Relaxed structures from a DFT study of an adlayer of PF3 on Pt(111)

They can include metastable forms and reference structures, such as a clean host or a free molecule. Learned potentials proposed many of the starting structures, and made any amorphous part.

A slab (F9P3Pt76), relaxed in rev-vdW-DF2 with the first 38 atoms held:
88
Lattice="12.1874 0 0 -6.0937 10.5546 0 0 0 25" pbc="T T F"
Pt 0 0 6
Pt 4.811 0.555 6
Pt 9.622 1.111 6
Pt 2.245 1.667 6
Pt 7.056 2.222 6
Pt -0.321 2.777 6
Pt 4.49 3.333 6
Pt 9.301 3.889 6
Pt 1.924 4.444 6
Pt 6.735 5 6
Pt -0.641 5.555 6
Pt 4.169 6.111 6
Pt -3.207 6.666 6
Pt 1.604 7.222 6
Pt 6.414 7.777 6
Pt -0.962 8.333 6
Pt 3.849 8.888 6
Pt -3.528 9.444 6
Pt 1.283 9.999 6
Pt 3.207 0.37 8.283
Pt 8.018 0.926 8.283
Pt 0.641 1.481 8.283
Pt 5.452 2.037 8.283
Pt 10.263 2.592 8.283
Pt 2.886 3.148 8.283
Pt 7.697 3.703 8.283
Pt 0.321 4.259 8.283
Pt 5.132 4.814 8.283
Pt -2.245 5.37 8.283
Pt 2.566 5.925 8.283
Pt 7.377 6.481 8.283
Pt 0 7.036 8.283
Pt 4.811 7.592 8.283
Pt -2.566 8.147 8.283
Pt 2.245 8.703 8.283
Pt -5.132 9.258 8.283
Pt -0.321 9.814 8.283
Pt 4.49 10.369 8.283
Pt 6.423 0.741 10.53
Pt 3.846 1.84 10.523
Pt 1.281 2.961 10.528
Pt 6.098 3.514 10.531
Pt 3.53 4.625 10.534
Pt 0.96 5.731 10.528
Pt 5.781 6.296 10.524
Pt 3.211 7.408 10.517
Pt -4.169 7.952 10.528
Pt 2.884 10.18 10.526
Pt 1.587 0.18 10.571
Pt 11.242 1.272 10.58
Pt 8.679 2.421 10.574
Pt -1.303 4.067 10.57
Pt 8.361 5.161 10.574
Pt -1.592 6.869 10.578
Pt 0.619 8.512 10.584
Pt 5.465 9.09 10.577
Pt -1.911 9.61 10.566
Pt 4.811 0.596 12.813
Pt 9.606 1.085 12.816
Pt 2.286 1.692 12.826
Pt 7.028 2.212 12.826
Pt -0.277 2.794 12.811
Pt 4.498 3.346 12.832
Pt 1.946 4.439 12.834
Pt 6.694 5.002 12.819
Pt -0.594 5.55 12.817
Pt 4.174 6.106 12.827
Pt -3.238 6.678 12.807
Pt 1.649 7.196 12.814
Pt 6.415 7.742 12.83
Pt 3.826 8.852 12.817
Pt -3.518 9.451 12.802
Pt 1.308 10.022 12.829
Pt 9.305 3.89 13.017
Pt -0.94 8.334 13.016
Pt -6.093 10.553 13.02
P 9.286 3.879 15.166
P -0.956 8.353 15.165
P 6.11 10.521 15.168
F -0.312 1.293 15.936
F 8.941 2.546 15.914
F -1.583 4.246 15.928
F 8.3 4.836 15.915
F -1.924 7.378 15.92
F 0.367 8.014 15.93
F 5.128 9.561 15.92
F -1.332 9.679 15.907
F -4.752 10.139 15.911

A slab (F9P3Pt76), relaxed in rev-vdW-DF2 with the first 38 atoms held:
88
Lattice="12.1874 0 0 -6.0937 10.5546 0 0 0 25" pbc="T T F"
Pt 0 0 6
Pt 4.811 0.555 6
Pt 9.622 1.111 6
Pt 2.245 1.667 6
Pt 7.056 2.222 6
Pt -0.321 2.777 6
Pt 4.49 3.333 6
Pt 9.301 3.889 6
Pt 1.924 4.444 6
Pt 6.735 5 6
Pt -0.641 5.555 6
Pt 4.169 6.111 6
Pt -3.207 6.666 6
Pt 1.604 7.222 6
Pt 6.414 7.777 6
Pt -0.962 8.333 6
Pt 3.849 8.888 6
Pt -3.528 9.444 6
Pt 1.283 9.999 6
Pt 3.207 0.37 8.283
Pt 8.018 0.926 8.283
Pt 0.641 1.481 8.283
Pt 5.452 2.037 8.283
Pt 10.263 2.592 8.283
Pt 2.886 3.148 8.283
Pt 7.697 3.703 8.283
Pt 0.321 4.259 8.283
Pt 5.132 4.814 8.283
Pt -2.245 5.37 8.283
Pt 2.566 5.925 8.283
Pt 7.377 6.481 8.283
Pt 0 7.036 8.283
Pt 4.811 7.592 8.283
Pt -2.566 8.147 8.283
Pt 2.245 8.703 8.283
Pt -5.132 9.258 8.283
Pt -0.321 9.814 8.283
Pt 4.49 10.369 8.283
Pt 6.421 0.741 10.525
Pt 3.849 1.842 10.525
Pt 1.286 2.946 10.527
Pt 6.107 3.523 10.53
Pt 3.53 4.623 10.531
Pt 0.958 5.729 10.525
Pt 5.781 6.294 10.52
Pt 3.203 7.405 10.523
Pt -1.934 9.621 10.549
Pt 2.88 10.179 10.524
Pt 1.597 0.148 10.61
Pt 11.252 1.265 10.577
Pt 8.681 2.43 10.566
Pt -1.3 4.058 10.576
Pt 8.374 5.185 10.608
Pt -1.607 6.851 10.557
Pt -4.16 7.948 10.554
Pt 0.61 8.511 10.559
Pt 5.462 9.084 10.576
Pt 4.831 0.583 12.814
Pt 9.597 1.078 12.793
Pt 2.293 1.682 12.822
Pt 7.032 2.208 12.814
Pt -0.274 2.788 12.817
Pt 4.501 3.343 12.825
Pt 1.949 4.441 12.827
Pt 6.709 5.005 12.82
Pt -0.581 5.552 12.809
Pt 4.159 6.106 12.823
Pt 1.61 7.215 12.825
Pt 6.391 7.731 12.807
Pt 3.815 8.855 12.819
Pt 1.279 9.995 12.829
Pt -3.201 6.687 12.935
Pt -0.925 8.333 12.938
Pt -3.486 9.448 12.936
Pt 9.309 3.89 13.025
Pt -6.079 10.541 13.026
P -2.507 8.172 14.758
P 9.227 3.834 15.178
P 6.049 10.541 15.179
F -1.712 7.066 15.61
F -3.855 8.016 15.621
F -1.962 9.405 15.622
F 11.156 0.971 15.893
F 8.692 2.537 15.868
F 8.343 4.883 15.921
F 5.654 9.225 15.919
F 1.258 0.348 15.957
F -1.625 4.01 15.967

A slab (F9P3Pt76), relaxed in rev-vdW-DF2 with the first 38 atoms held:
88
Lattice="12.1874 0 0 -6.0937 10.5546 0 0 0 25" pbc="T T F"
Pt 0 0 6
Pt 4.811 0.555 6
Pt 9.622 1.111 6
Pt 2.245 1.667 6
Pt 7.056 2.222 6
Pt -0.321 2.777 6
Pt 4.49 3.333 6
Pt 9.301 3.889 6
Pt 1.924 4.444 6
Pt 6.735 5 6
Pt -0.641 5.555 6
Pt 4.169 6.111 6
Pt -3.207 6.666 6
Pt 1.604 7.222 6
Pt 6.414 7.777 6
Pt -0.962 8.333 6
Pt 3.849 8.888 6
Pt -3.528 9.444 6
Pt 1.283 9.999 6
Pt 3.207 0.37 8.283
Pt 8.018 0.926 8.283
Pt 0.641 1.481 8.283
Pt 5.452 2.037 8.283
Pt 10.263 2.592 8.283
Pt 2.886 3.148 8.283
Pt 7.697 3.703 8.283
Pt 0.321 4.259 8.283
Pt 5.132 4.814 8.283
Pt -2.245 5.37 8.283
Pt 2.566 5.925 8.283
Pt 7.377 6.481 8.283
Pt 0 7.036 8.283
Pt 4.811 7.592 8.283
Pt -2.566 8.147 8.283
Pt 2.245 8.703 8.283
Pt -5.132 9.258 8.283
Pt -0.321 9.814 8.283
Pt 4.49 10.369 8.283
Pt 6.411 0.741 10.524
Pt -1.28 4.069 10.522
Pt 3.53 4.624 10.529
Pt 0.965 5.728 10.529
Pt -1.605 6.839 10.527
Pt 3.215 7.407 10.524
Pt -4.172 7.962 10.53
Pt 0.649 8.512 10.522
Pt 5.459 9.063 10.525
Pt -1.922 9.62 10.535
Pt 1.612 0.204 10.573
Pt 11.205 1.29 10.581
Pt 3.833 1.842 10.57
Pt 8.675 2.383 10.582
Pt 1.297 2.935 10.575
Pt 6.11 3.526 10.565
Pt 8.316 5.171 10.57
Pt 5.79 6.27 10.581
Pt 2.9 10.2 10.578
Pt 4.838 0.526 12.825
Pt 7.034 2.184 12.816
Pt -0.316 2.815 12.814
Pt 4.488 3.335 12.799
Pt 9.336 3.919 12.81
Pt 1.928 4.483 12.826
Pt -0.623 5.559 12.834
Pt 4.14 6.113 12.817
Pt -3.165 6.684 12.817
Pt 1.601 7.228 12.829
Pt 6.418 7.799 12.829
Pt -0.95 8.317 12.828
Pt 3.853 8.844 12.829
Pt -3.502 9.394 12.824
Pt 1.263 9.954 12.813
Pt 6.104 10.513 12.809
Pt 9.625 1.102 13.019
Pt 2.244 1.654 13.015
Pt 6.75 5.002 13.016
P 9.615 1.089 15.167
P 2.267 1.649 15.165
P 6.73 4.999 15.166
F 8.595 0.17 15.919
F 1.998 0.306 15.921
F 10.921 0.665 15.924
F 3.575 2.087 15.907
F 9.33 2.432 15.925
F 1.245 2.562 15.924
F 6.428 3.656 15.914
F 8.032 5.413 15.928
F 5.709 5.923 15.911

A slab (F12P4Pt76), relaxed in rev-vdW-DF2 with the first 38 atoms held:
92
Lattice="12.1874 0 0 -6.0937 10.5546 0 0 0 25" pbc="T T F"
Pt 0 0 6
Pt 4.811 0.555 6
Pt 9.622 1.111 6
Pt 2.245 1.667 6
Pt 7.056 2.222 6
Pt -0.321 2.777 6
Pt 4.49 3.333 6
Pt 9.301 3.889 6
Pt 1.924 4.444 6
Pt 6.735 5 6
Pt -0.641 5.555 6
Pt 4.169 6.111 6
Pt -3.207 6.666 6
Pt 1.604 7.222 6
Pt 6.414 7.777 6
Pt -0.962 8.333 6
Pt 3.849 8.888 6
Pt -3.528 9.444 6
Pt 1.283 9.999 6
Pt 3.207 0.37 8.283
Pt 8.018 0.926 8.283
Pt 0.641 1.481 8.283
Pt 5.452 2.037 8.283
Pt 10.263 2.592 8.283
Pt 2.886 3.148 8.283
Pt 7.697 3.703 8.283
Pt 0.321 4.259 8.283
Pt 5.132 4.814 8.283
Pt -2.245 5.37 8.283
Pt 2.566 5.925 8.283
Pt 7.377 6.481 8.283
Pt 0 7.036 8.283
Pt 4.811 7.592 8.283
Pt -2.566 8.147 8.283
Pt 2.245 8.703 8.283
Pt -5.132 9.258 8.283
Pt -0.321 9.814 8.283
Pt 4.49 10.369 8.283
Pt 1.612 0.155 10.549
Pt 6.423 0.741 10.545
Pt 3.856 1.845 10.52
Pt 1.279 2.949 10.52
Pt -1.279 4.077 10.516
Pt 3.535 4.616 10.521
Pt -4.157 7.961 10.549
Pt 5.444 9.058 10.513
Pt -1.912 9.617 10.547
Pt 2.872 10.185 10.549
Pt 11.202 1.284 10.552
Pt 8.661 2.407 10.553
Pt 6.136 3.521 10.601
Pt 8.333 5.207 10.607
Pt 0.973 5.768 10.569
Pt 5.791 6.266 10.562
Pt -1.6 6.858 10.555
Pt 3.181 7.402 10.565
Pt 0.648 8.515 10.64
Pt 0.009 0.006 12.827
Pt 4.795 0.585 12.801
Pt 2.235 1.653 12.82
Pt -0.309 2.76 12.823
Pt 4.469 3.312 12.808
Pt 9.352 3.901 12.806
Pt 1.937 4.401 12.802
Pt -0.629 5.505 12.804
Pt 4.168 6.094 12.789
Pt 6.396 7.808 12.793
Pt 3.89 8.892 12.797
Pt 9.65 1.113 12.929
Pt 7.067 2.209 12.932
Pt -3.185 6.689 12.929
Pt -0.976 8.361 12.937
Pt -3.539 9.468 12.93
Pt 1.286 10.022 12.936
Pt 6.754 4.996 13.035
Pt 1.591 7.233 13.039
P 8.049 0.925 14.762
P -2.56 8.195 14.761
P 6.654 5.024 15.193
P 1.675 7.1 15.194
F 6.715 0.768 15.63
F 8.595 2.174 15.608
F -1.773 7.089 15.621
F -3.918 8.038 15.603
F -2.026 9.43 15.621
F 2.784 10.397 15.608
F 5.91 3.856 15.913
F 1.138 5.802 15.876
F 5.94 6.231 15.879
F 3.075 7.188 15.881
F 7.99 5.018 15.991
F 0.912 8.167 16.03

A slab (F12P4Pt76), relaxed in rev-vdW-DF2 with the first 38 atoms held:
92
Lattice="12.1874 0 0 -6.0937 10.5546 0 0 0 25" pbc="T T F"
Pt 0 0 6
Pt 4.811 0.555 6
Pt 9.622 1.111 6
Pt 2.245 1.667 6
Pt 7.056 2.222 6
Pt -0.321 2.777 6
Pt 4.49 3.333 6
Pt 9.301 3.889 6
Pt 1.924 4.444 6
Pt 6.735 5 6
Pt -0.641 5.555 6
Pt 4.169 6.111 6
Pt -3.207 6.666 6
Pt 1.604 7.222 6
Pt 6.414 7.777 6
Pt -0.962 8.333 6
Pt 3.849 8.888 6
Pt -3.528 9.444 6
Pt 1.283 9.999 6
Pt 3.207 0.37 8.283
Pt 8.018 0.926 8.283
Pt 0.641 1.481 8.283
Pt 5.452 2.037 8.283
Pt 10.263 2.592 8.283
Pt 2.886 3.148 8.283
Pt 7.697 3.703 8.283
Pt 0.321 4.259 8.283
Pt 5.132 4.814 8.283
Pt -2.245 5.37 8.283
Pt 2.566 5.925 8.283
Pt 7.377 6.481 8.283
Pt 0 7.036 8.283
Pt 4.811 7.592 8.283
Pt -2.566 8.147 8.283
Pt 2.245 8.703 8.283
Pt -5.132 9.258 8.283
Pt -0.321 9.814 8.283
Pt 4.49 10.369 8.283
Pt 6.416 0.735 10.51
Pt 11.225 1.282 10.525
Pt 6.087 3.513 10.522
Pt 3.535 4.627 10.525
Pt -1.609 6.85 10.524
Pt -1.92 9.615 10.523
Pt 2.893 10.186 10.522
Pt 1.616 0.202 10.574
Pt 3.825 1.843 10.581
Pt 8.67 2.424 10.577
Pt 1.294 2.946 10.555
Pt -1.297 4.065 10.555
Pt 8.354 5.158 10.577
Pt 0.97 5.751 10.554
Pt 5.788 6.311 10.566
Pt 3.186 7.401 10.575
Pt -4.192 7.956 10.566
Pt 0.657 8.494 10.58
Pt 5.468 9.044 10.567
Pt 12.165 0.01 12.807
Pt 4.851 0.531 12.814
Pt 9.627 1.081 12.833
Pt 7.027 2.195 12.815
Pt -0.318 2.775 12.795
Pt 4.513 3.342 12.829
Pt 1.926 4.44 12.795
Pt 6.724 4.962 12.817
Pt -0.636 5.549 12.794
Pt 4.175 6.073 12.806
Pt -3.178 6.679 12.808
Pt -0.98 8.338 12.832
Pt 3.836 8.913 12.814
Pt -3.493 9.438 12.815
Pt 1.285 10.037 12.815
Pt 2.265 1.651 13.018
Pt 9.289 3.878 13.018
Pt 1.609 7.237 13.017
Pt 6.417 7.772 13.017
P 2.243 1.692 15.166
P 9.33 3.858 15.167
P 1.575 7.196 15.166
P 6.415 7.761 15.166
F 1.237 0.761 15.928
F 3.55 1.31 15.939
F 8.325 2.936 15.935
F 1.916 3.039 15.9
F -1.538 3.44 15.902
F 9.053 5.199 15.931
F 0.559 6.252 15.898
F 6.11 6.42 15.918
F 2.878 6.772 15.93
F -4.462 8.165 15.923
F 1.27 8.522 15.939
F 5.407 8.692 15.923

A slab (F12P4Pt76), relaxed in rev-vdW-DF2 with the first 38 atoms held:
92
Lattice="12.1874 0 0 -6.0937 10.5546 0 0 0 25" pbc="T T F"
Pt 0 0 6
Pt 4.811 0.555 6
Pt 9.622 1.111 6
Pt 2.245 1.667 6
Pt 7.056 2.222 6
Pt -0.321 2.777 6
Pt 4.49 3.333 6
Pt 9.301 3.889 6
Pt 1.924 4.444 6
Pt 6.735 5 6
Pt -0.641 5.555 6
Pt 4.169 6.111 6
Pt -3.207 6.666 6
Pt 1.604 7.222 6
Pt 6.414 7.777 6
Pt -0.962 8.333 6
Pt 3.849 8.888 6
Pt -3.528 9.444 6
Pt 1.283 9.999 6
Pt 3.207 0.37 8.283
Pt 8.018 0.926 8.283
Pt 0.641 1.481 8.283
Pt 5.452 2.037 8.283
Pt 10.263 2.592 8.283
Pt 2.886 3.148 8.283
Pt 7.697 3.703 8.283
Pt 0.321 4.259 8.283
Pt 5.132 4.814 8.283
Pt -2.245 5.37 8.283
Pt 2.566 5.925 8.283
Pt 7.377 6.481 8.283
Pt 0 7.036 8.283
Pt 4.811 7.592 8.283
Pt -2.566 8.147 8.283
Pt 2.245 8.703 8.283
Pt -5.132 9.258 8.283
Pt -0.321 9.814 8.283
Pt 4.49 10.369 8.283
Pt 6.417 0.73 10.519
Pt 6.087 3.514 10.517
Pt -1.275 4.063 10.55
Pt 3.521 4.634 10.549
Pt 0.97 5.733 10.547
Pt -1.608 6.845 10.521
Pt -1.921 9.612 10.518
Pt 2.911 10.209 10.548
Pt 1.615 0.214 10.57
Pt 11.235 1.306 10.551
Pt 3.82 1.847 10.573
Pt 8.671 2.404 10.55
Pt 1.29 2.963 10.64
Pt 8.347 5.152 10.553
Pt 5.763 6.307 10.602
Pt 3.207 7.408 10.552
Pt -4.195 7.943 10.566
Pt 0.667 8.497 10.557
Pt 5.476 9.052 10.567
Pt 4.846 0.521 12.806
Pt 7.03 2.201 12.811
Pt 4.528 3.33 12.799
Pt 6.745 4.954 12.822
Pt -0.655 5.583 12.804
Pt -3.179 6.636 12.818
Pt -0.956 8.327 12.827
Pt 3.826 8.936 12.807
Pt -3.486 9.428 12.791
Pt 1.288 10.003 12.831
Pt 6.088 10.547 12.79
Pt 9.603 1.113 12.939
Pt -0.352 2.806 12.938
Pt 9.28 3.893 12.941
Pt 1.905 4.479 12.936
Pt 4.152 6.104 12.916
Pt 1.593 7.254 12.939
Pt 2.244 1.687 13.042
Pt 6.418 7.76 13.024
P 10.234 2.599 14.771
P 2.547 5.961 14.761
P 2.346 1.609 15.197
P 6.499 7.739 15.181
F 11.041 1.495 15.613
F 8.886 2.435 15.616
F -1.414 3.834 15.63
F 3.376 4.879 15.613
F 1.215 5.81 15.629
F 3.105 7.21 15.602
F 1.862 0.304 15.911
F 3.742 1.764 15.877
F 6.048 6.449 15.931
F -4.3 7.946 15.868
F 1.539 2.656 16.018
F 5.665 8.805 15.954

A slab (F12P4Pt76), relaxed in rev-vdW-DF2 with the first 38 atoms held:
92
Lattice="12.1874 0 0 -6.0937 10.5546 0 0 0 25" pbc="T T F"
Pt 0 0 6
Pt 4.811 0.555 6
Pt 9.622 1.111 6
Pt 2.245 1.667 6
Pt 7.056 2.222 6
Pt -0.321 2.777 6
Pt 4.49 3.333 6
Pt 9.301 3.889 6
Pt 1.924 4.444 6
Pt 6.735 5 6
Pt -0.641 5.555 6
Pt 4.169 6.111 6
Pt -3.207 6.666 6
Pt 1.604 7.222 6
Pt 6.414 7.777 6
Pt -0.962 8.333 6
Pt 3.849 8.888 6
Pt -3.528 9.444 6
Pt 1.283 9.999 6
Pt 3.207 0.37 8.283
Pt 8.018 0.926 8.283
Pt 0.641 1.481 8.283
Pt 5.452 2.037 8.283
Pt 10.263 2.592 8.283
Pt 2.886 3.148 8.283
Pt 7.697 3.703 8.283
Pt 0.321 4.259 8.283
Pt 5.132 4.814 8.283
Pt -2.245 5.37 8.283
Pt 2.566 5.925 8.283
Pt 7.377 6.481 8.283
Pt 0 7.036 8.283
Pt 4.811 7.592 8.283
Pt -2.566 8.147 8.283
Pt 2.245 8.703 8.283
Pt -5.132 9.258 8.283
Pt -0.321 9.814 8.283
Pt 4.49 10.369 8.283
Pt 6.409 0.734 10.517
Pt -1.278 4.075 10.517
Pt 3.531 4.623 10.522
Pt -1.608 6.84 10.527
Pt -4.171 7.964 10.526
Pt 5.457 9.061 10.518
Pt -1.916 9.62 10.527
Pt 1.612 0.208 10.568
Pt 11.202 1.289 10.579
Pt 3.832 1.841 10.568
Pt 8.675 2.383 10.578
Pt 1.293 2.94 10.559
Pt 6.109 3.526 10.559
Pt 8.313 5.172 10.569
Pt 0.971 5.754 10.565
Pt 5.788 6.275 10.567
Pt 3.191 7.405 10.56
Pt 0.664 8.492 10.571
Pt 2.897 10.201 10.576
Pt 4.833 0.535 12.828
Pt 7.032 2.193 12.813
Pt -0.322 2.81 12.806
Pt 4.491 3.329 12.796
Pt 9.326 3.916 12.81
Pt 1.934 4.441 12.795
Pt -0.655 5.541 12.828
Pt 4.176 6.098 12.796
Pt -3.176 6.686 12.818
Pt 6.422 7.794 12.829
Pt -0.993 8.338 12.819
Pt 3.884 8.869 12.807
Pt -3.515 9.4 12.82
Pt 1.253 10.001 12.811
Pt 6.113 10.515 12.809
Pt 9.628 1.108 13.022
Pt 2.244 1.643 13.014
Pt 6.758 4.996 13.016
Pt 1.595 7.234 13.015
P 9.625 1.102 15.169
P 2.25 1.666 15.163
P 6.72 4.988 15.165
P 1.616 7.194 15.165
F 2.117 0.311 15.935
F 8.491 0.327 15.926
F 10.862 0.507 15.927
F 3.5 2.246 15.91
F 1.134 2.476 15.909
F 9.521 2.47 15.928
F 6.576 3.617 15.911
F 7.958 5.552 15.939
F 1.505 5.817 15.905
F 5.59 5.78 15.909
F 2.871 7.762 15.912
F 0.502 7.973 15.94

A slab (F15P5Pt76), relaxed in rev-vdW-DF2 with the first 38 atoms held:
96
Lattice="12.1874 0 0 -6.0937 10.5546 0 0 0 25" pbc="T T F"
Pt 0 0 6
Pt 4.811 0.555 6
Pt 9.622 1.111 6
Pt 2.245 1.667 6
Pt 7.056 2.222 6
Pt -0.321 2.777 6
Pt 4.49 3.333 6
Pt 9.301 3.889 6
Pt 1.924 4.444 6
Pt 6.735 5 6
Pt -0.641 5.555 6
Pt 4.169 6.111 6
Pt -3.207 6.666 6
Pt 1.604 7.222 6
Pt 6.414 7.777 6
Pt -0.962 8.333 6
Pt 3.849 8.888 6
Pt -3.528 9.444 6
Pt 1.283 9.999 6
Pt 3.207 0.37 8.283
Pt 8.018 0.926 8.283
Pt 0.641 1.481 8.283
Pt 5.452 2.037 8.283
Pt 10.263 2.592 8.283
Pt 2.886 3.148 8.283
Pt 7.697 3.703 8.283
Pt 0.321 4.259 8.283
Pt 5.132 4.814 8.283
Pt -2.245 5.37 8.283
Pt 2.566 5.925 8.283
Pt 7.377 6.481 8.283
Pt 0 7.036 8.283
Pt 4.811 7.592 8.283
Pt -2.566 8.147 8.283
Pt 2.245 8.703 8.283
Pt -5.132 9.258 8.283
Pt -0.321 9.814 8.283
Pt 4.49 10.369 8.283
Pt 6.423 0.74 10.538
Pt 11.201 1.287 10.545
Pt 3.858 1.854 10.538
Pt 8.648 2.41 10.547
Pt 1.289 2.954 10.539
Pt -1.282 4.074 10.51
Pt 3.535 4.611 10.545
Pt -1.595 6.849 10.549
Pt -4.156 7.972 10.542
Pt 5.453 9.069 10.513
Pt -1.908 9.616 10.539
Pt 2.871 10.181 10.541
Pt 1.629 0.188 10.571
Pt 6.108 3.525 10.629
Pt 8.323 5.205 10.597
Pt 0.99 5.741 10.595
Pt 5.789 6.27 10.56
Pt 3.182 7.398 10.561
Pt 0.65 8.498 10.631
Pt 0.015 0.008 12.822
Pt 4.819 0.554 12.78
Pt -0.345 2.756 12.807
Pt 9.341 3.906 12.799
Pt -0.632 5.5 12.805
Pt 4.182 6.124 12.779
Pt 6.401 7.806 12.792
Pt 3.891 8.891 12.794
Pt 9.647 1.103 12.911
Pt 2.23 1.64 12.926
Pt 7.069 2.201 12.928
Pt 4.476 3.308 12.916
Pt 1.927 4.407 12.909
Pt -3.189 6.686 12.914
Pt -0.973 8.346 12.926
Pt -3.535 9.458 12.919
Pt 1.296 10.013 12.924
Pt 6.749 4.984 13.05
Pt 1.591 7.224 13.053
P 8.078 0.946 14.757
P 2.86 3.071 14.754
P -2.564 8.222 14.757
P 6.755 5.025 15.215
P 1.617 7.187 15.216
F 6.75 0.782 15.628
F 3.68 2.002 15.607
F 8.632 2.194 15.597
F 1.514 2.93 15.603
F 3.393 4.333 15.6
F -1.783 7.11 15.613
F -3.921 8.071 15.598
F -2.016 9.453 15.609
F 2.818 10.416 15.594
F 8.126 5.148 15.943
F 0.994 5.956 15.938
F 5.967 6.173 15.916
F 3.005 7.25 15.923
F 6.173 3.801 15.98
F 0.882 8.325 15.982

A slab (F15P5Pt76), relaxed in rev-vdW-DF2 with the first 38 atoms held:
96
Lattice="12.1874 0 0 -6.0937 10.5546 0 0 0 25" pbc="T T F"
Pt 0 0 6
Pt 4.811 0.555 6
Pt 9.622 1.111 6
Pt 2.245 1.667 6
Pt 7.056 2.222 6
Pt -0.321 2.777 6
Pt 4.49 3.333 6
Pt 9.301 3.889 6
Pt 1.924 4.444 6
Pt 6.735 5 6
Pt -0.641 5.555 6
Pt 4.169 6.111 6
Pt -3.207 6.666 6
Pt 1.604 7.222 6
Pt 6.414 7.777 6
Pt -0.962 8.333 6
Pt 3.849 8.888 6
Pt -3.528 9.444 6
Pt 1.283 9.999 6
Pt 3.207 0.37 8.283
Pt 8.018 0.926 8.283
Pt 0.641 1.481 8.283
Pt 5.452 2.037 8.283
Pt 10.263 2.592 8.283
Pt 2.886 3.148 8.283
Pt 7.697 3.703 8.283
Pt 0.321 4.259 8.283
Pt 5.132 4.814 8.283
Pt -2.245 5.37 8.283
Pt 2.566 5.925 8.283
Pt 7.377 6.481 8.283
Pt 0 7.036 8.283
Pt 4.811 7.592 8.283
Pt -2.566 8.147 8.283
Pt 2.245 8.703 8.283
Pt -5.132 9.258 8.283
Pt -0.321 9.814 8.283
Pt 4.49 10.369 8.283
Pt 3.85 1.84 10.516
Pt 6.096 3.522 10.514
Pt 5.772 6.291 10.51
Pt -1.598 6.856 10.54
Pt 3.199 7.408 10.516
Pt -4.164 7.948 10.542
Pt -1.939 9.623 10.546
Pt 1.591 0.153 10.595
Pt 6.43 0.724 10.57
Pt 11.248 1.264 10.559
Pt 8.673 2.435 10.56
Pt 1.294 2.971 10.561
Pt -1.304 4.058 10.566
Pt 3.502 4.62 10.571
Pt 8.371 5.188 10.601
Pt 0.968 5.715 10.551
Pt 0.615 8.536 10.589
Pt 5.455 9.089 10.566
Pt 2.852 10.178 10.561
Pt 4.789 0.591 12.807
Pt 9.612 1.106 12.775
Pt 2.279 1.644 12.809
Pt 7.029 2.248 12.807
Pt -0.31 2.769 12.795
Pt 4.523 3.328 12.813
Pt 6.703 5.012 12.816
Pt -0.628 5.562 12.787
Pt 4.182 6.125 12.808
Pt 1.601 7.22 12.789
Pt 6.396 7.731 12.803
Pt 3.845 8.845 12.805
Pt -3.227 6.684 12.928
Pt -0.973 8.317 12.925
Pt -3.511 9.435 12.926
Pt 9.297 3.901 13.027
Pt 1.945 4.431 13.012
Pt 1.268 10.007 13.023
Pt 6.096 10.536 13.025
P -2.563 8.143 14.749
P 12.176 0.005 15.178
P 9.236 3.873 15.178
P 1.964 4.47 15.163
P 1.305 9.966 15.177
F -1.756 7.051 15.613
F -3.907 7.986 15.62
F -2.024 9.383 15.62
F 1.331 0.249 15.937
F 11.302 1.086 15.903
F 8.749 2.569 15.898
F 1.369 3.246 15.94
F 3.339 4.575 15.901
F 8.325 4.898 15.924
F 1.201 5.618 15.901
F 0.87 8.665 15.922
F 5.582 9.291 15.94
F 2.678 10.192 15.899
F 6.539 0.457 15.956
F -1.618 4.096 15.965

A slab (F15P5Pt76), relaxed in rev-vdW-DF2 with the first 38 atoms held:
96
Lattice="12.1874 0 0 -6.0937 10.5546 0 0 0 25" pbc="T T F"
Pt 0 0 6
Pt 4.811 0.555 6
Pt 9.622 1.111 6
Pt 2.245 1.667 6
Pt 7.056 2.222 6
Pt -0.321 2.777 6
Pt 4.49 3.333 6
Pt 9.301 3.889 6
Pt 1.924 4.444 6
Pt 6.735 5 6
Pt -0.641 5.555 6
Pt 4.169 6.111 6
Pt -3.207 6.666 6
Pt 1.604 7.222 6
Pt 6.414 7.777 6
Pt -0.962 8.333 6
Pt 3.849 8.888 6
Pt -3.528 9.444 6
Pt 1.283 9.999 6
Pt 3.207 0.37 8.283
Pt 8.018 0.926 8.283
Pt 0.641 1.481 8.283
Pt 5.452 2.037 8.283
Pt 10.263 2.592 8.283
Pt 2.886 3.148 8.283
Pt 7.697 3.703 8.283
Pt 0.321 4.259 8.283
Pt 5.132 4.814 8.283
Pt -2.245 5.37 8.283
Pt 2.566 5.925 8.283
Pt 7.377 6.481 8.283
Pt 0 7.036 8.283
Pt 4.811 7.592 8.283
Pt -2.566 8.147 8.283
Pt 2.245 8.703 8.283
Pt -5.132 9.258 8.283
Pt -0.321 9.814 8.283
Pt 4.49 10.369 8.283
Pt 6.417 0.734 10.51
Pt 11.233 1.278 10.544
Pt 3.838 1.849 10.542
Pt 1.292 2.959 10.539
Pt 6.078 3.514 10.549
Pt 3.53 4.626 10.548
Pt 5.778 6.292 10.51
Pt -1.598 6.843 10.545
Pt -4.159 7.957 10.537
Pt 5.451 9.074 10.542
Pt -1.925 9.614 10.541
Pt 2.886 10.188 10.543
Pt 1.61 0.177 10.599
Pt 8.679 2.413 10.596
Pt -1.297 4.06 10.557
Pt 8.367 5.17 10.593
Pt 1.002 5.738 10.59
Pt 3.188 7.432 10.598
Pt 0.633 8.481 10.598
Pt 4.832 0.557 12.792
Pt 7.031 2.202 12.814
Pt -0.299 2.771 12.783
Pt 6.714 5.001 12.816
Pt -0.611 5.521 12.779
Pt 4.211 6.121 12.798
Pt 6.421 7.745 12.793
Pt 1.255 10.021 12.8
Pt 9.629 1.08 12.911
Pt 2.26 1.638 12.939
Pt 4.509 3.328 12.926
Pt 1.951 4.41 12.927
Pt -3.203 6.682 12.905
Pt -0.975 8.334 12.917
Pt 3.878 8.895 12.92
Pt -3.534 9.456 12.927
Pt -6.063 10.549 12.925
Pt 9.285 3.877 13.031
Pt 1.623 7.223 13.048
P 2.907 3.094 14.766
P -2.595 8.219 14.755
P 4.573 10.359 14.756
P 9.223 3.876 15.192
P 1.616 7.217 15.211
F 11.191 1.06 15.601
F 3.726 2.015 15.609
F 1.563 2.954 15.618
F 3.455 4.345 15.608
F -1.785 7.105 15.592
F -3.934 8.038 15.605
F 5.365 9.271 15.613
F -2.034 9.439 15.615
F 3.217 10.215 15.604
F 8.661 2.614 15.914
F 8.361 4.964 15.903
F 0.912 6.032 15.938
F 2.988 7.2 15.945
F 0.939 8.414 15.94
F -1.619 4.052 15.956
